Relaxed surfaces of Bi2CuFeO6 (R3)

Miller indices refer to the conventional cell with roughly a = 5.6 Å, c = 13.8 Å. A slab's termination, or an adsorbate's site, needn't be the most stable one. Unless it was free, the lattice is the bulk crystal's, which may come from another functional.

A (01-12) slab (6 Bi, 3 Cu, 3 Fe and 18 O atoms, net moment 9 μB), relaxed in r2SCAN+U with the first 10 atoms held:
30
Lattice="5.5311 0 0 0 5.5691 0 0 0 24.4264" pbc="T T F"
O 5.191 2.308 11.154
O 3.128 5.081 11.162
Bi 0 0.028 11.415
Bi 2.766 2.837 11.432
O 1.487 1.169 12.782
O 1.279 3.964 12.757
Cu 0 2.498 13.143
Fe 2.766 5.326 13.174
O 4.384 0.831 13.264
O 3.89 3.604 13.272
O 0.508 2.29 7.276
O 2.235 5.081 7.276
Bi 0.072 0.101 7.473
Bi 2.642 2.875 7.461
O 3.919 1.313 8.787
O 4.371 4.098 8.816
Fe 5.472 2.558 9.231
Cu 2.764 5.294 9.194
O 1.015 0.702 9.328
O 1.724 3.505 9.324
O 0.286 2.412 15.048
O 2.511 5.219 15.016
Bi 0.014 0.09 15.491
Bi 2.791 2.84 15.477
O 4.098 1.277 16.782
O 4.212 4.04 16.792
Fe 0.067 2.661 16.961
O 1.521 3.873 17.045
Cu 2.748 5.423 17.007
O 1.247 1.082 17.068

A (0001) slab (6 Bi, 3 Cu, 3 Fe and 18 O atoms, net moment 11 μB), relaxed in r2SCAN+U with the first 10 atoms held:
30
Lattice="5.5311 0 0 -2.7656 4.7901 0 0 0 27.4444" pbc="T T F"
Cu 0 3.193 11.793
O 0.363 1.508 12.773
O -1.641 3.722 12.773
O 1.279 4.351 12.773
Bi 2.766 1.597 13.341
Fe 0 0 14.127
O 1.619 0.542 15.059
O 4.252 1.131 15.059
O 2.426 3.117 15.059
Bi 0 3.193 15.652
Cu 0 0 7.96
O 3.692 0.217 8.139
O 1.107 1.484 8.139
O 3.497 3.089 8.139
Bi 0 3.193 8.855
Fe 2.766 1.597 9.335
O -1.151 2.091 10.455
O 1.53 2.747 10.455
O -0.379 4.742 10.455
Bi 0 0 11.1
Cu 2.766 1.597 16.372
O 1.028 2.028 17.307
O -1.523 2.886 17.307
O 0.495 4.666 17.307
Bi 0 0 18.099
Fe 0 3.193 18.683
O -0.831 1.626 19.611
O 1.773 3.258 19.611
O -0.942 4.697 19.611
Bi 2.766 1.597 20.461

A (10-14) slab (16 Bi, 8 Cu, 8 Fe and 48 O atoms, net moment 32 μB), relaxed in r2SCAN+U with the first 32 atoms held:
80
Lattice="9.6022 0 0 3.23 9.0426 0 0 0 25.5865" pbc="T T F"
Bi 0.009 0.006 11.118
Bi 3.203 2.257 11.142
Bi 6.425 4.527 11.118
Bi 9.619 6.778 11.142
Fe 6.231 1.008 11.43
Fe 3.045 5.529 11.43
Cu 9.414 3.251 11.473
Cu 6.228 7.772 11.473
O 7.591 2.382 11.644
O 4.405 6.903 11.644
O 1.608 4.072 11.656
O 8.024 8.594 11.656
O 9.964 1.82 12.799
O 5.023 1.976 12.788
O 6.778 6.341 12.799
O 11.44 6.497 12.788
O 8.839 4.248 13.141
O 5.653 8.77 13.141
O 6.946 0.136 13.153
O 3.759 4.657 13.153
Bi 7.982 2.241 13.926
Bi 11.204 4.512 13.902
Bi 4.796 6.763 13.926
Bi 8.018 9.033 13.902
Fe 1.408 0.992 14.214
Fe 7.824 5.514 14.214
Cu 4.591 3.235 14.258
Cu 11.007 7.756 14.258
O 2.768 2.366 14.429
O 6.387 4.057 14.44
O 9.184 6.888 14.429
O 3.201 8.578 14.44
Bi 2.283 3.175 6.757
O 0.923 1.355 7.214
O 7.71 5.589 7.265
O 4.148 4.148 7.372
O 10.324 4.161 7.672
O 7.763 0.148 7.771
O 6.541 8.325 7.866
Bi 5.342 0.038 8.075
Bi 8.735 2.07 8.096
Bi 5.843 6.019 8.055
Fe 9.081 5.301 8.422
Fe 1.895 0.329 8.54
O 3.05 2.141 8.498
Cu 4.695 3.018 8.659
O 9.51 7.206 8.722
Cu 11.392 7.719 8.784
O 6.244 3.933 8.917
O 3.53 8.251 9.021
O 5.188 1.542 9.781
O 9.74 1.922 9.963
O 11.526 6.317 10.006
O 6.635 6.45 10.046
O 8.709 4.636 10.2
O 2.231 0.189 10.423
O 4.114 4.168 10.539
O 10.524 8.776 10.559
O 5.146 1.788 15.382
O 11.562 6.307 15.382
O 9.858 1.839 15.538
O 6.682 6.352 15.56
O 4.114 4.273 16.052
O 10.527 8.793 16.052
O 2.142 0.366 16.19
O 8.558 4.879 16.181
Cu 9.415 3.311 16.528
Cu 6.224 7.838 16.517
O 7.678 2.534 16.718
O 4.5 7.063 16.715
Fe 6.11 1.112 16.837
Bi 3.17 2.343 16.773
Bi 6.345 4.3 16.77
Fe 2.902 5.616 16.84
Bi 9.566 6.873 16.764
Bi 3.153 8.806 16.78
O 1.551 3.99 16.881
O 7.963 8.513 16.858
O 5.306 2.311 17.925
O 11.736 6.855 17.916

A (02-21) slab (10 Bi, 5 Cu, 5 Fe and 30 O atoms, net moment 17 μB), relaxed in r2SCAN+U with the first 20 atoms held:
50
Lattice="5.5311 0 0 -2.7656 9.2639 0 0 0 25.8147" pbc="T T F"
O 2.426 7.859 10.757
Bi 0 8.456 10.784
O 4.384 3.196 10.934
Fe 2.766 2.185 11.308
O 1.279 0.775 11.507
O 0.363 5.329 11.948
Bi 2.766 5.904 11.959
O 3.89 0.666 12.126
Cu 2.766 8.874 12.478
O -1.279 7.517 12.713
O 2.426 2.814 13.116
Bi 0 3.411 13.143
O 1.619 7.415 13.293
Fe 0 6.404 13.667
O -1.487 4.994 13.866
O 0.363 0.285 14.308
Bi 2.766 0.86 14.318
O 1.124 4.885 14.485
Cu 2.766 3.829 14.837
O 4.252 2.472 15.073
O 3.201 6.109 7.323
Bi -0.091 6.718 7.335
O 1.692 1.871 7.592
Cu 2.74 0.495 7.939
O 1.34 8.4 7.875
O -0.574 3.691 8.41
Bi 2.817 4.217 8.356
O -1.195 8.205 8.447
Fe 2.634 7.311 8.838
O 0.968 5.965 9.041
Bi 0.114 1.831 9.389
O 3.227 1.103 9.681
O 3.693 5.643 9.811
Cu -0.117 4.678 10.123
O 1.504 3.356 10.271
O -0.383 6.944 15.426
Bi 2.817 7.766 15.539
O 1.682 2.393 15.714
Fe 0.034 1.5 16.22
O 4.001 0.003 16.341
Bi 0.034 5.212 16.611
O 3.118 4.613 16.673
O -1.518 9.145 16.814
Cu 0.016 8.15 17.272
O 1.43 6.868 17.548
O -0.452 2.557 17.711
Bi 3.004 2.763 17.939
O -1.054 6.769 18.004
Fe 2.878 5.887 18.249
O 2.867 4.419 19.284
